Relaxed structures from a DFT study of Si on C's site near the interface of SiO2 on 4H-SiC(11-20)

They can include metastable forms and reference structures, such as a clean host or a free molecule. Learned potentials proposed many of the starting structures, and made any amorphous part.

A periodic cell (C159H8O114Si213, charge +1, net moment 1 μB), relaxed in HSE06:
494
Lattice="10.6618 10.0772 0 -10.6618 10.0772 0 0.455 0.5969 26.1351" pbc="T T T"
C 7.987 12.225 0.274
C -2.543 12.173 0.545
C -4.239 9.523 0.614
Si -7.857 10.224 0.617
C -7.838 12.146 0.586
C 2.867 12.123 0.585
Si 1.026 2.648 0.733
C -6.117 7.079 0.662
C 4.602 7.076 0.704
C -0.583 7.212 0.744
Si -4.324 7.635 0.678
C -9.587 9.469 0.71
Si 2.87 10.21 0.657
Si -2.527 10.273 0.727
Si 6.274 12.854 0.735
Si 4.548 15.271 0.721
C -0.569 17.178 0.712
C 0.938 4.536 0.774
C -4.35 4.625 0.8
Si 4.6 5.175 0.76
Si -0.743 5.347 0.79
Si 6.398 7.6 0.787
C 1.134 9.497 0.762
Si 1.057 12.654 0.764
Si -4.324 12.761 0.783
C 0.97 14.542 0.789
C -4.318 14.621 0.848
Si -0.703 15.326 0.791
Si 1.211 7.656 0.902
Si 1.194 17.692 0.891
C 6.702 9.462 1.16
Si 8.551 9.545 1.841
Si -1.678 2.67 2.076
Si 0.156 0.2 2.167
C 0.11 2.061 2.224
C -1.652 4.576 2.25
C -3.384 7.098 2.221
Si -1.602 7.757 2.234
C -7.002 9.601 2.193
C -1.63 9.638 2.237
C 3.728 9.599 2.242
Si -5.216 10.21 2.165
Si 0.153 10.217 2.233
Si -6.967 12.728 2.194
Si 3.713 12.724 2.197
Si -1.625 12.757 2.154
C 3.691 14.61 2.246
C 3.688 4.535 2.26
Si -3.42 5.216 2.304
Si 1.918 5.15 2.296
C 7.244 6.943 2.319
Si -6.945 7.698 2.254
Si 3.746 7.695 2.288
Si 5.504 10.219 2.346
C -5.206 12.09 2.272
C 0.142 12.094 2.262
C 5.494 12.114 2.272
C -1.615 14.643 2.295
Si 1.918 15.198 2.304
Si -1.613 17.528 2.259
C 2.006 7.016 2.39
Si -3.425 15.186 2.362
C 1.986 17.076 2.381
C -9.685 9.588 3.737
C -4.307 9.596 3.724
Si -7.88 10.229 3.741
C -7.885 12.118 3.737
C -2.526 12.131 3.732
C 2.809 12.111 3.749
C 8.118 12.185 3.733
Si 1.001 2.674 3.786
C 1.012 4.547 3.817
C -4.316 4.575 3.816
Si -0.76 5.185 3.799
Si 4.578 5.168 3.81
C -6.05 7.088 3.774
C -0.744 7.088 3.779
C 4.617 7.069 3.815
Si -4.279 7.715 3.768
Si 1.043 7.694 3.835
Si 6.384 7.684 3.84
C 1.041 9.583 3.777
Si -2.529 10.244 3.766
Si 2.815 10.22 3.78
Si -4.317 12.71 3.807
Si 1.025 12.718 3.801
Si 6.337 12.775 3.805
C 1.032 14.596 3.831
Si -0.735 15.215 3.845
Si 4.574 15.269 3.788
C -0.726 17.11 3.829
Si 1.031 17.764 3.824
C 6.313 9.588 3.913
C -4.323 14.584 3.86
Si 8.018 10.334 3.957
Si 0.125 0.159 5.312
C 0.12 2.047 5.317
Si -1.643 2.703 5.304
C 3.679 4.549 5.332
C -1.644 4.577 5.334
Si -3.421 5.202 5.342
Si 1.908 5.184 5.348
C -3.407 7.092 5.312
Si -6.966 7.707 5.309
Si -1.635 7.712 5.318
Si 3.695 7.702 5.339
C -6.993 9.594 5.283
C -1.646 9.601 5.304
C 3.67 9.592 5.338
C 9.018 9.599 5.337
Si -5.208 10.218 5.287
Si 0.135 10.221 5.319
C -5.212 12.103 5.329
C 0.131 12.109 5.33
C 5.458 12.127 5.338
Si -6.987 12.737 5.3
Si -1.646 12.733 5.306
Si 3.681 12.748 5.308
C 3.689 14.638 5.322
Si 1.915 15.26 5.349
C 1.92 17.16 5.347
Si -1.64 17.774 5.338
C 1.92 7.077 5.362
C 7.26 7.066 5.361
Si 5.43 10.231 5.404
C -1.644 14.615 5.355
Si -3.419 15.244 5.366
C -6.078 7.088 6.839
Si -4.304 7.713 6.846
C -9.647 9.603 6.844
C -4.318 9.597 6.829
Si -7.87 10.23 6.837
Si -2.54 10.228 6.844
C -7.875 12.122 6.836
C -2.542 12.119 6.844
C 2.79 12.125 6.843
C 8.123 12.131 6.837
Si 1.014 2.673 6.866
C -4.308 4.567 6.869
C 1.018 4.559 6.876
Si -0.751 5.201 6.868
Si 4.575 5.185 6.871
C -0.748 7.093 6.857
C 4.585 7.081 6.864
Si 1.026 7.711 6.882
Si 6.358 7.707 6.884
C 1.011 9.598 6.864
C 6.348 9.599 6.903
Si 2.781 10.23 6.867
Si 8.119 10.237 6.888
Si -4.32 12.738 6.866
Si 1.014 12.746 6.871
Si 6.345 12.758 6.872
C -4.314 14.627 6.886
C 1.022 14.636 6.876
Si -0.751 15.265 6.877
Si 4.578 15.272 6.859
C -0.746 17.165 6.866
Si 1.028 17.789 6.872
C 0.122 2.054 8.404
Si -1.65 2.682 8.39
C -1.642 4.568 8.391
C 3.686 4.559 8.4
Si -3.416 5.2 8.4
Si 1.913 5.194 8.411
C -3.412 7.093 8.379
C 1.918 7.09 8.407
C 7.252 7.086 8.405
Si -6.968 7.713 8.375
Si -1.639 7.718 8.39
Si 3.692 7.712 8.394
C -6.982 9.601 8.371
C -1.655 9.605 8.383
C 3.678 9.602 8.397
C 9.016 9.603 8.4
Si -5.207 10.232 8.377
Si 0.119 10.236 8.399
Si 5.453 10.236 8.423
C -5.21 12.124 8.399
C 0.12 12.129 8.408
C 5.455 12.131 8.405
Si -6.986 12.748 8.38
Si -1.655 12.751 8.391
Si 3.677 12.753 8.384
C -1.644 14.64 8.4
C 3.689 14.641 8.39
Si -3.419 15.268 8.413
Si 1.914 15.273 8.408
C 1.919 17.169 8.397
Si -1.638 17.79 8.402
Si 0.128 20.315 8.395
C -4.303 4.57 9.933
C 1.026 4.568 9.946
Si -0.746 5.202 9.923
Si 4.581 5.194 9.936
C -6.07 7.09 9.894
C -0.74 7.096 9.919
C 4.59 7.088 9.911
Si -4.297 7.72 9.913
Si 1.029 7.721 9.938
Si 6.364 7.718 9.934
C -9.651 9.613 9.929
C -4.321 9.608 9.913
C 1.007 9.613 9.936
C 6.344 9.608 9.945
Si -7.874 10.234 9.915
Si -2.546 10.239 9.918
Si 2.783 10.235 9.93
Si 8.119 10.24 9.934
C -7.88 12.126 9.904
C -2.549 12.133 9.925
C 2.781 12.127 9.906
C 8.115 12.134 9.922
Si -4.324 12.754 9.943
Si 6.34 12.759 9.945
C -4.307 14.642 9.944
C 1.026 14.645 9.942
Si -0.747 15.276 9.928
Si 4.583 15.274 9.924
C -0.738 17.171 9.926
Si 1.031 17.798 9.931
Si 1.01 2.681 9.954
Si 1.008 12.758 9.953
C -3.38 7.101 11.436
Si -6.958 7.709 11.422
Si 3.701 7.708 11.437
C -6.987 9.599 11.446
C -1.659 9.618 11.45
Si -5.224 10.247 11.449
Si -6.999 12.752 11.437
Si 3.663 12.754 11.434
C 0.107 2.076 11.512
Si -1.663 2.688 11.459
C -1.629 4.575 11.451
C 3.692 4.557 11.466
Si -3.405 5.205 11.461
Si 1.928 5.205 11.481
C 1.928 7.099 11.464
C 7.28 7.098 11.452
Si -1.612 7.732 11.455
C 3.674 9.598 11.462
C 9.006 9.616 11.459
Si 5.437 10.248 11.47
Si 0.114 10.254 11.475
C -5.224 12.138 11.481
C 5.439 12.14 11.483
C 0.105 12.153 11.51
Si -1.665 12.763 11.463
C 3.694 14.635 11.452
C -1.632 14.65 11.456
Si -3.408 15.279 11.472
Si 1.928 15.283 11.473
C 1.93 17.176 11.452
Si -1.612 17.806 11.463
Si 0.118 20.332 11.474
C -6.007 7.034 12.885
C 4.648 7.034 12.903
Si -4.277 7.741 12.944
C -7.934 12.111 12.912
C 2.728 12.111 12.909
C -4.284 4.571 13.01
Si -0.712 5.233 12.962
Si 4.594 5.157 13.011
C -0.707 7.114 12.995
Si 1.072 7.744 13.013
Si 6.381 7.739 12.959
C -4.359 9.63 12.976
C 0.995 9.62 13.007
C 6.302 9.631 12.995
Si -7.899 10.232 12.98
Si -2.582 10.227 12.98
Si 2.76 10.233 12.991
Si 8.08 10.226 12.988
C -2.584 12.124 12.991
C 8.078 12.123 12.983
Si -4.338 12.764 13.036
Si 6.325 12.766 13.035
C -4.287 14.646 13.022
C 1.077 14.697 13.041
Si 4.597 15.237 12.99
Si -0.713 15.307 12.966
C -0.706 17.189 12.999
Si 1.075 17.821 13.001
C 0.997 19.697 13.004
Si 1.011 2.723 13.067
C 1.079 4.621 13.051
Si 1.011 12.8 13.059
Si -1.693 2.737 14.424
Si -6.796 7.686 14.38
Si 3.857 7.689 14.398
Si -7.099 12.675 14.435
Si 3.564 12.679 14.427
Si -1.689 12.812 14.435
C -1.627 4.617 14.464
Si -3.376 5.31 14.483
C -3.4 7.169 14.492
C 2.074 7.213 14.535
C 7.261 7.165 14.501
Si -1.641 7.707 14.515
C -6.946 9.527 14.466
C 3.711 9.532 14.485
C -1.678 9.561 14.458
C 8.986 9.559 14.465
Si 0.029 10.223 14.505
Si 10.694 10.217 14.509
C -1.628 14.692 14.471
Si -3.378 15.381 14.496
C 2.083 17.287 14.508
Si -1.64 17.78 14.522
C 0.048 2.039 14.595
C 3.72 4.5 14.594
Si 1.99 5.331 14.6
Si -5.221 10.23 14.561
Si 5.439 10.232 14.577
C -5.312 12.125 14.561
C 0.055 12.12 14.587
C 5.351 12.129 14.563
C 3.721 14.582 14.563
Si 1.992 15.409 14.581
H -2.172 9.936 15.362
H 8.493 9.934 15.369
H -7.795 12.163 15.631
H 2.868 12.177 15.627
O -5.897 7.282 15.717
O 4.759 7.279 15.732
O -4.231 5.021 15.841
O 0.955 5.063 15.823
O -0.962 6.931 15.837
O -7.607 9.489 15.768
O -4.463 9.486 15.812
O 3.055 9.492 15.79
O 6.196 9.481 15.828
O 0.963 15.144 15.808
O -0.96 17.005 15.843
Si -0.65 5.324 15.899
O 0.556 9.473 15.854
O 8.421 12.435 15.936
O -5.19 12.771 15.858
O 5.459 12.789 15.855
O -4.231 15.089 15.856
Si -0.642 15.399 15.9
Si 1.794 18.485 15.93
O 0.561 19.532 15.853
O 0.3 2.441 15.987
Si -4.366 7.844 15.959
Si 6.292 7.838 15.963
Si 1.783 8.424 15.958
O -2.209 12.427 15.957
O 0.331 12.521 15.972
Si -5.671 14.358 15.991
Si 4.982 14.382 15.956
Si -1.023 2.83 16.921
Si -0.977 12.901 16.927
O -1.081 4.446 17.2
O -1.055 14.517 17.204
O 1.716 17.665 17.305
O 4.382 4.607 17.438
O 6.936 7.53 17.422
O -3.724 7.555 17.425
O 1.676 7.654 17.361
O 4.335 14.747 17.374
O -1.091 2.106 18.325
O -0.979 12.177 18.334
Si -3.49 8.219 18.897
Si 7.173 8.176 18.895
Si 4.571 14.393 18.919
Si 1.792 17.897 18.894
Si 1.735 7.876 18.955
O 8.635 8.893 18.953
O -2.039 8.95 18.963
Si -6.099 14.393 19.007
O -4.79 9.163 19.137
O -7.295 8.07 19.166
O 3.316 8.1 19.241
O 5.872 9.113 19.155
O 4.009 12.921 19.182
O 6.157 14.416 19.228
O 0.69 19.044 19.229
O 0.643 9.018 19.331
O -6.539 12.89 19.312
O -4.557 14.539 19.44
O -7.005 10.459 19.654
O 3.725 10.488 19.657
Si -6.241 9.079 19.841
O 1.453 16.603 19.811
Si -1.371 2.136 19.905
O 3.659 5.311 19.872
O 1.379 6.576 19.858
Si 4.424 9.081 19.873
Si -1.347 12.269 19.898
O 3.784 15.411 19.869
Si -0.749 19.307 19.913
Si -0.813 9.297 19.987
O 7.196 7.129 20.112
O -3.468 7.186 20.128
O -2.887 12.652 20.129
O 1.768 2.131 20.242
Si 3.282 11.907 20.17
O 1.693 12.15 20.174
O 7.747 12.562 20.247
Si -7.32 11.878 20.263
O 9.74 10.756 20.392
O -0.995 10.819 20.468
Si 6.878 13.886 20.575
O -0.497 3.231 20.697
O -0.486 13.36 20.714
Si -3.763 13.876 20.686
Si 2.43 5.776 20.799
Si 2.507 15.817 20.765
O -2.882 4.963 21.225
Si 0.983 3.066 21.292
Si 1 13.117 21.273
O -0.734 18.445 21.289
O 1.667 4.515 21.441
O -0.883 8.493 21.379
O -6.055 8.692 21.398
O 4.613 8.707 21.435
O 1.765 14.532 21.38
O -2.895 15.045 21.379
Si -3.445 6.437 21.554
Si -3.488 16.528 21.569
O 3.667 12.067 21.732
O 5.704 13.653 21.656
O -6.898 11.917 21.819
O -4.789 13.37 21.804
O 3.033 6.668 22.014
O 3.069 16.711 21.996
O 5.663 6.411 22.149
O -4.945 6.441 22.165
Si -6.219 7.412 22.366
Si 4.419 7.416 22.389
O 6.037 11.281 22.46
Si 4.986 12.506 22.508
O 8.252 9.891 22.571
Si -1.598 18.575 22.634
O -2.484 7.054 22.692
Si -5.608 12.317 22.683
O 1.017 12.413 22.743
O -2.601 17.322 22.668
O 0.999 2.375 22.771
Si -1.616 8.405 22.804
O -4.722 11.022 22.995
O -2.623 9.61 23.15
Si 7.424 11.089 23.215
O 8.301 12.433 23.456
O -6.247 7.912 23.9
O 4.446 7.908 23.927
Si -3.439 10.755 23.938
O -0.502 4.006 24.04
O -0.482 8.304 23.965
O -2.56 12.117 23.968
O 4.604 12.964 24.002
O -0.674 18.565 23.967
Si 0.909 3.225 24.137
O -6.074 12.981 24.069
O -0.59 13.84 24.075
Si 0.886 13.19 24.152
O 2.296 4.052 24.344
O -3.08 4.718 24.335
O 2.27 14.049 24.336
Si -1.966 3.518 24.549
O -3.054 14.649 24.465
O 7.011 10.691 24.716
Si -1.992 13.393 24.777
Si 3.687 3.669 25.14
Si 3.684 13.707 25.111
Si -6.691 8.347 25.373
Si 4.032 8.345 25.412
Si -0.319 8.978 25.415
O -4.159 10.464 25.393
Si -2.921 5.854 25.503
O -3.225 7.462 25.469
O -6.788 9.983 25.483
O 4.019 9.987 25.539
O 4.321 15.151 25.536
Si -0.353 19.015 25.462
O 0.979 19.985 25.508
O 0.763 2.494 25.583
O 4.352 5.094 25.571
O 7.522 7.413 25.581
O 1.02 9.935 25.555
O -1.475 10.103 25.552
O 0.8 12.496 25.62
Si -2.878 15.85 25.569
O -1.325 5.665 25.714
O 2.539 7.752 25.731
O -1.274 15.643 25.717
O 2.492 17.795 25.702
H -4.632 12.914 25.753
H 5.885 12.979 25.763
H 1.92 5.543 26.044
O 9.264 10.105 26.013
Si 7.871 11.062 26.004
H 1.942 15.552 26.055

A periodic cell (C159H8O114Si213), relaxed in HSE06:
494
Lattice="10.6618 10.0772 0 -10.6618 10.0772 0 0.455 0.5969 26.1351" pbc="T T T"
C 8.018 12.218 0.278
C -2.535 12.171 0.544
C -4.231 9.521 0.614
Si -7.85 10.22 0.598
C 2.877 12.123 0.582
C -7.823 12.151 0.579
Si 1.039 2.656 0.737
C -6.112 7.075 0.659
C 4.63 7.088 0.703
C -0.571 7.215 0.748
Si -4.319 7.63 0.675
C -9.564 9.484 0.691
Si 2.885 10.211 0.655
Si -2.521 10.272 0.728
Si 6.302 12.845 0.731
Si 4.563 15.265 0.718
C -0.591 17.208 0.698
C 0.951 4.545 0.772
C -4.334 4.622 0.804
Si 4.616 5.183 0.761
Si -0.734 5.347 0.796
Si 6.443 7.606 0.788
C 1.145 9.497 0.763
Si 1.067 12.663 0.762
Si -4.316 12.761 0.784
C 0.973 14.551 0.784
Si -0.7 15.35 0.789
Si 1.224 7.657 0.905
C -4.307 14.62 0.85
Si 1.178 17.713 0.871
C 6.814 9.453 1.159
Si 8.579 9.594 2.03
Si 0.125 0.2 2.097
Si -1.67 2.659 2.074
C 0.125 2.07 2.216
C -3.378 7.099 2.221
Si -6.951 7.699 2.246
Si -1.595 7.757 2.235
C -6.999 9.603 2.185
C -1.622 9.64 2.238
C 3.759 9.601 2.232
Si -5.216 10.209 2.163
Si 0.162 10.219 2.23
Si -6.96 12.729 2.189
Si 3.732 12.72 2.193
Si -1.615 12.762 2.151
C 3.698 14.609 2.243
C 3.698 4.538 2.258
C -1.644 4.576 2.254
Si -3.41 5.215 2.305
Si 1.927 5.153 2.296
C 7.255 6.944 2.328
Si 3.764 7.699 2.286
Si 5.556 10.212 2.338
C -5.199 12.089 2.272
C 0.151 12.097 2.259
C 5.513 12.11 2.269
C -1.607 14.645 2.295
Si 1.923 15.205 2.296
Si -1.607 17.558 2.269
C 2.02 7.02 2.392
Si -3.414 15.192 2.364
C 1.979 17.083 2.366
C -9.703 9.594 3.717
C -4.304 9.597 3.723
Si -7.895 10.227 3.727
C -7.881 12.119 3.733
C -2.52 12.133 3.73
C 2.819 12.111 3.747
C 8.118 12.188 3.749
Si 1.002 2.669 3.776
C 1.018 4.547 3.817
C -4.315 4.578 3.817
Si -0.754 5.183 3.799
Si 4.584 5.17 3.809
C -6.052 7.09 3.77
C -0.737 7.089 3.781
C 4.621 7.068 3.82
Si -4.279 7.716 3.764
Si 1.051 7.695 3.833
Si 6.386 7.694 3.844
C 1.052 9.584 3.773
Si -2.525 10.245 3.763
Si 2.832 10.22 3.775
Si -4.312 12.712 3.805
Si 1.035 12.72 3.797
Si 6.349 12.772 3.808
C 1.039 14.596 3.828
Si -0.729 15.218 3.845
Si 4.578 15.27 3.784
C -0.72 17.104 3.838
Si 1.027 17.773 3.815
C 6.278 9.589 3.943
C -4.317 14.585 3.861
Si 8 10.308 4
Si 0.115 0.156 5.302
C 0.121 2.048 5.315
Si -1.646 2.7 5.302
C 3.683 4.548 5.333
C -1.64 4.579 5.338
Si -3.418 5.202 5.34
Si 1.91 5.183 5.346
C -3.406 7.094 5.311
Si -6.967 7.709 5.304
Si -1.632 7.712 5.316
Si 3.696 7.703 5.34
C -6.996 9.596 5.277
C -1.642 9.602 5.303
Si -5.211 10.219 5.281
Si 0.141 10.222 5.315
C -5.209 12.103 5.328
C 0.137 12.11 5.328
C 5.457 12.129 5.343
Si -6.986 12.736 5.294
Si -1.642 12.734 5.304
Si 3.685 12.75 5.306
C 3.69 14.64 5.321
Si 1.917 15.264 5.344
C 1.921 17.164 5.343
Si -1.636 17.78 5.344
C 1.922 7.077 5.365
C 7.263 7.067 5.366
C 3.655 9.592 5.351
C 9.014 9.598 5.393
Si 5.412 10.23 5.41
C -1.64 14.614 5.357
Si -3.414 15.248 5.365
C -6.078 7.09 6.838
Si -4.303 7.713 6.843
C -9.647 9.603 6.842
C -4.318 9.598 6.827
Si -7.872 10.229 6.831
Si -2.539 10.228 6.841
C -7.874 12.122 6.834
C -2.54 12.118 6.844
C 2.79 12.126 6.845
C 8.123 12.131 6.846
Si 1.012 2.67 6.859
C -4.307 4.568 6.871
C 1.02 4.558 6.876
Si -0.75 5.201 6.867
Si 4.577 5.185 6.868
C -0.748 7.094 6.859
C 4.586 7.081 6.867
Si 1.026 7.711 6.881
Si 6.359 7.71 6.885
C 1.006 9.599 6.868
C 6.343 9.601 6.913
Si 2.774 10.231 6.869
Si 8.121 10.234 6.907
Si -4.318 12.739 6.863
Si 1.016 12.748 6.868
Si 6.346 12.757 6.872
C -4.312 14.628 6.887
C 1.025 14.637 6.876
Si -0.749 15.266 6.877
Si 4.58 15.273 6.855
C -0.744 17.162 6.875
Si 1.028 17.791 6.869
C 0.122 2.053 8.404
Si -1.651 2.681 8.39
C -1.641 4.569 8.395
C 3.686 4.559 8.4
Si -3.416 5.2 8.399
Si 1.913 5.193 8.409
C -3.412 7.093 8.38
C 1.918 7.089 8.409
C 7.253 7.086 8.409
Si -6.968 7.714 8.372
Si -1.64 7.718 8.389
Si 3.692 7.712 8.393
C -6.982 9.601 8.37
C -1.658 9.605 8.384
C 3.675 9.602 8.402
C 9.014 9.604 8.422
Si -5.207 10.232 8.374
Si 0.116 10.237 8.399
Si 5.451 10.236 8.426
C -5.209 12.124 8.399
C 0.12 12.13 8.409
C 5.454 12.132 8.409
Si -6.986 12.748 8.376
Si -1.654 12.752 8.389
Si 3.677 12.753 8.383
C -1.643 14.639 8.403
C 3.69 14.642 8.39
Si -3.418 15.269 8.412
Si 1.915 15.274 8.405
C 1.92 17.17 8.398
Si -1.637 17.791 8.406
Si 0.126 20.314 8.393
C -4.303 4.57 9.935
C 1.026 4.567 9.947
Si -0.747 5.201 9.923
Si 4.581 5.194 9.934
C -6.071 7.09 9.895
C -0.741 7.096 9.921
C 4.59 7.088 9.913
Si -4.298 7.72 9.911
Si 1.029 7.721 9.937
Si 6.364 7.718 9.934
C -9.65 9.613 9.931
C -4.322 9.608 9.914
C 1.005 9.613 9.938
Si -7.874 10.233 9.912
Si -2.547 10.238 9.917
Si 2.781 10.235 9.931
Si 8.119 10.239 9.944
C -7.88 12.125 9.904
C -2.549 12.132 9.926
C 2.78 12.127 9.908
C 8.115 12.135 9.928
Si -4.324 12.754 9.941
Si 6.34 12.759 9.946
C -4.307 14.642 9.945
C 1.027 14.645 9.943
Si -0.747 15.276 9.928
Si 4.583 15.274 9.922
C -0.737 17.17 9.932
Si 1.032 17.798 9.931
Si 1.009 2.68 9.95
C 6.342 9.608 9.952
Si 1.008 12.758 9.952
C -3.381 7.101 11.437
Si -6.958 7.709 11.421
Si 3.701 7.708 11.436
C -6.987 9.598 11.447
Si -5.225 10.247 11.448
Si -7 12.752 11.434
Si 3.662 12.753 11.434
C 0.106 2.075 11.512
Si -1.663 2.687 11.462
C -1.63 4.575 11.454
C 3.692 4.556 11.466
Si -3.405 5.204 11.462
Si 1.927 5.204 11.48
C 1.927 7.098 11.464
C 7.28 7.098 11.455
Si -1.613 7.731 11.455
C -1.661 9.618 11.451
C 3.672 9.598 11.465
C 9.005 9.616 11.47
Si 5.436 10.248 11.473
Si 0.113 10.254 11.475
C -5.224 12.138 11.481
C 5.438 12.14 11.486
C 0.104 12.152 11.511
Si -1.666 12.763 11.462
C -1.632 14.65 11.458
C 3.693 14.635 11.453
Si -3.408 15.278 11.472
Si 1.928 15.282 11.473
C 1.93 17.176 11.455
Si -1.612 17.806 11.467
Si 0.117 20.33 11.475
C -6.008 7.034 12.887
C 4.647 7.033 12.904
Si -4.278 7.74 12.945
C -7.934 12.11 12.911
C 2.727 12.11 12.91
C -4.285 4.571 13.013
Si -0.713 5.231 12.964
Si 4.593 5.156 13.009
C -0.709 7.113 12.996
Si 1.071 7.743 13.012
Si 6.381 7.739 12.96
C -4.361 9.63 12.977
C 0.993 9.619 13.008
C 6.3 9.63 12.999
Si -7.9 10.23 12.979
Si -2.583 10.226 12.98
Si 2.758 10.232 12.992
Si 8.08 10.226 12.995
C -2.585 12.123 12.993
C 8.078 12.123 12.99
Si -4.339 12.763 13.035
Si 6.325 12.765 13.037
C -4.288 14.645 13.022
C 1.077 14.697 13.042
Si 4.597 15.236 12.99
Si -0.714 15.306 12.967
C -0.706 17.188 13.005
Si 1.074 17.82 13.003
C 0.997 19.696 13.006
Si 1.011 2.722 13.064
C 1.078 4.62 13.051
Si 1.01 12.8 13.058
Si -1.692 2.736 14.43
Si -6.797 7.686 14.382
Si 3.854 7.688 14.397
Si -7.1 12.674 14.432
Si 3.563 12.678 14.427
Si -1.69 12.811 14.436
C -1.628 4.616 14.468
Si -3.378 5.309 14.486
C -3.401 7.169 14.493
C 2.072 7.212 14.535
C 7.259 7.163 14.503
Si -1.642 7.705 14.516
C -6.947 9.527 14.468
C 3.709 9.531 14.487
C -1.679 9.56 14.459
C 8.985 9.558 14.472
Si 0.028 10.222 14.504
Si 10.694 10.217 14.509
C -1.629 14.691 14.473
Si -3.38 15.38 14.497
C 2.082 17.286 14.514
Si -1.642 17.78 14.525
C 0.05 2.039 14.594
C 3.719 4.499 14.592
Si 1.989 5.33 14.598
Si -5.222 10.229 14.561
Si 5.438 10.231 14.579
C -5.313 12.124 14.56
C 0.055 12.119 14.586
C 5.35 12.128 14.565
C 3.72 14.581 14.563
Si 1.991 15.408 14.582
H -2.173 9.935 15.362
H 8.497 9.932 15.379
H -7.794 12.162 15.63
H 2.868 12.177 15.628
O -5.898 7.282 15.72
O 4.755 7.276 15.731
O -4.234 5.02 15.844
O 0.955 5.064 15.823
O -0.963 6.93 15.839
O -7.606 9.488 15.772
O -4.464 9.485 15.813
O 3.052 9.489 15.793
O 6.192 9.478 15.831
O 0.961 15.143 15.809
O -0.963 17.004 15.847
Si -0.65 5.323 15.901
O 0.554 9.473 15.854
O 8.431 12.432 15.946
O -5.191 12.77 15.857
O 5.459 12.788 15.857
O -4.234 15.088 15.857
Si -0.643 15.398 15.902
Si 1.792 18.486 15.936
O 0.563 19.535 15.854
O 0.31 2.44 15.985
Si -4.366 7.843 15.96
Si 6.287 7.834 15.964
Si 1.78 8.421 15.957
O -2.206 12.424 15.96
O 0.334 12.52 15.97
Si -5.675 14.357 15.99
Si 4.979 14.38 15.957
Si -1.008 2.826 16.927
Si -0.972 12.898 16.928
O -1.075 4.442 17.203
O -1.054 14.515 17.206
O 1.703 17.676 17.316
O 4.372 4.606 17.433
O 6.924 7.52 17.423
O -3.722 7.554 17.425
O 1.67 7.65 17.359
O 4.324 14.742 17.372
O -1.052 2.1 18.331
O -0.965 12.173 18.334
Si -3.494 8.217 18.899
Si 7.164 8.174 18.894
O 8.617 8.905 18.93
Si 4.562 14.401 18.921
Si 1.768 17.912 18.906
Si 1.729 7.87 18.954
O -2.045 8.955 18.964
Si -6.107 14.394 19.002
O -4.8 9.153 19.131
O -7.317 8.081 19.178
O 3.308 8.094 19.238
O 5.859 9.107 19.15
O 4.029 12.92 19.191
O 6.147 14.456 19.228
O 0.663 19.057 19.237
O 0.635 9.011 19.327
O -6.56 12.896 19.311
O -4.559 14.527 19.419
O 3.711 10.483 19.633
O -6.997 10.466 19.655
Si -6.248 9.08 19.845
O 1.431 16.616 19.822
Si -1.377 2.142 19.906
O 3.663 5.32 19.869
O 1.375 6.571 19.856
Si 4.413 9.08 19.869
Si -1.341 12.266 19.897
O 3.755 15.416 19.855
Si -0.784 19.313 19.916
Si -0.818 9.294 19.99
O 7.2 7.133 20.113
O -3.464 7.189 20.131
O -2.883 12.648 20.113
Si 3.295 11.903 20.174
O 1.709 12.161 20.178
O 7.74 12.59 20.195
O 1.76 2.119 20.25
Si -7.326 11.88 20.271
O 9.689 10.756 20.412
O -0.992 10.816 20.468
Si 6.872 13.899 20.564
O -0.501 3.228 20.706
O -0.481 13.355 20.715
Si -3.765 13.87 20.669
Si 2.431 5.775 20.798
Si 2.492 15.827 20.767
O -2.881 4.966 21.224
Si 0.98 3.061 21.3
Si 1.005 13.119 21.278
O -0.793 18.441 21.273
O 1.671 4.509 21.431
O -0.884 8.489 21.38
O -6.052 8.692 21.399
O 4.599 8.71 21.432
O 1.757 14.54 21.386
O -2.899 15.038 21.358
Si -3.445 6.437 21.558
O 5.698 13.65 21.64
Si -3.485 16.522 21.569
O 3.695 12.03 21.731
O -6.897 11.918 21.823
O -4.792 13.364 21.783
O 3.03 6.669 22.013
O 3.067 16.717 21.992
O 5.659 6.412 22.133
O -4.949 6.437 22.156
Si -6.219 7.411 22.368
Si 4.419 7.417 22.388
O 6.092 11.279 22.423
Si 5.018 12.484 22.502
O -2.487 7.058 22.695
O 8.249 9.828 22.743
Si -5.604 12.321 22.683
O 1.03 12.411 22.744
O -2.595 17.282 22.68
Si -1.57 18.526 22.678
O 1.01 2.377 22.777
Si -1.614 8.405 22.81
O -4.713 11.03 22.994
O -2.619 9.615 23.147
Si 7.42 11.081 23.294
O 8.345 12.415 23.453
O -6.239 7.905 23.9
O 4.452 7.906 23.925
Si -3.43 10.761 23.939
O -0.52 18.378 23.903
O -0.487 4.014 24.043
O -0.478 8.307 23.965
O -2.545 12.119 23.964
O 4.619 12.956 23.988
Si 0.919 3.231 24.142
O -6.059 12.999 24.063
O -0.577 13.836 24.068
Si 0.9 13.19 24.154
O 2.309 4.059 24.337
O -3.059 4.708 24.337
O 2.289 14.041 24.333
O -3.046 14.643 24.463
Si -1.947 3.499 24.555
O 6.851 10.901 24.786
Si -1.977 13.395 24.779
Si 3.697 3.679 25.141
Si 3.709 13.698 25.106
Si -6.687 8.346 25.373
Si 4.048 8.346 25.415
Si -0.309 8.978 25.419
O 9.155 10.081 25.445
O -4.144 10.471 25.392
Si -0.372 19.025 25.378
Si -2.907 5.846 25.506
O -3.219 7.457 25.467
O -6.757 9.983 25.469
O 4.018 9.987 25.531
O 4.335 15.148 25.53
O 0.964 19.99 25.504
O 0.782 2.501 25.585
O 4.364 5.105 25.57
O 7.535 7.401 25.576
O 1.031 9.934 25.553
O -1.465 10.104 25.553
O 0.809 12.498 25.621
Si -2.867 15.844 25.568
O -1.309 5.678 25.714
O 2.556 7.751 25.737
O -1.265 15.622 25.72
O 2.495 17.802 25.695
H -4.625 12.914 25.754
H 5.886 13.022 25.767
H 1.929 5.558 26.043
Si 7.948 11.029 25.971
H 1.948 15.56 26.052
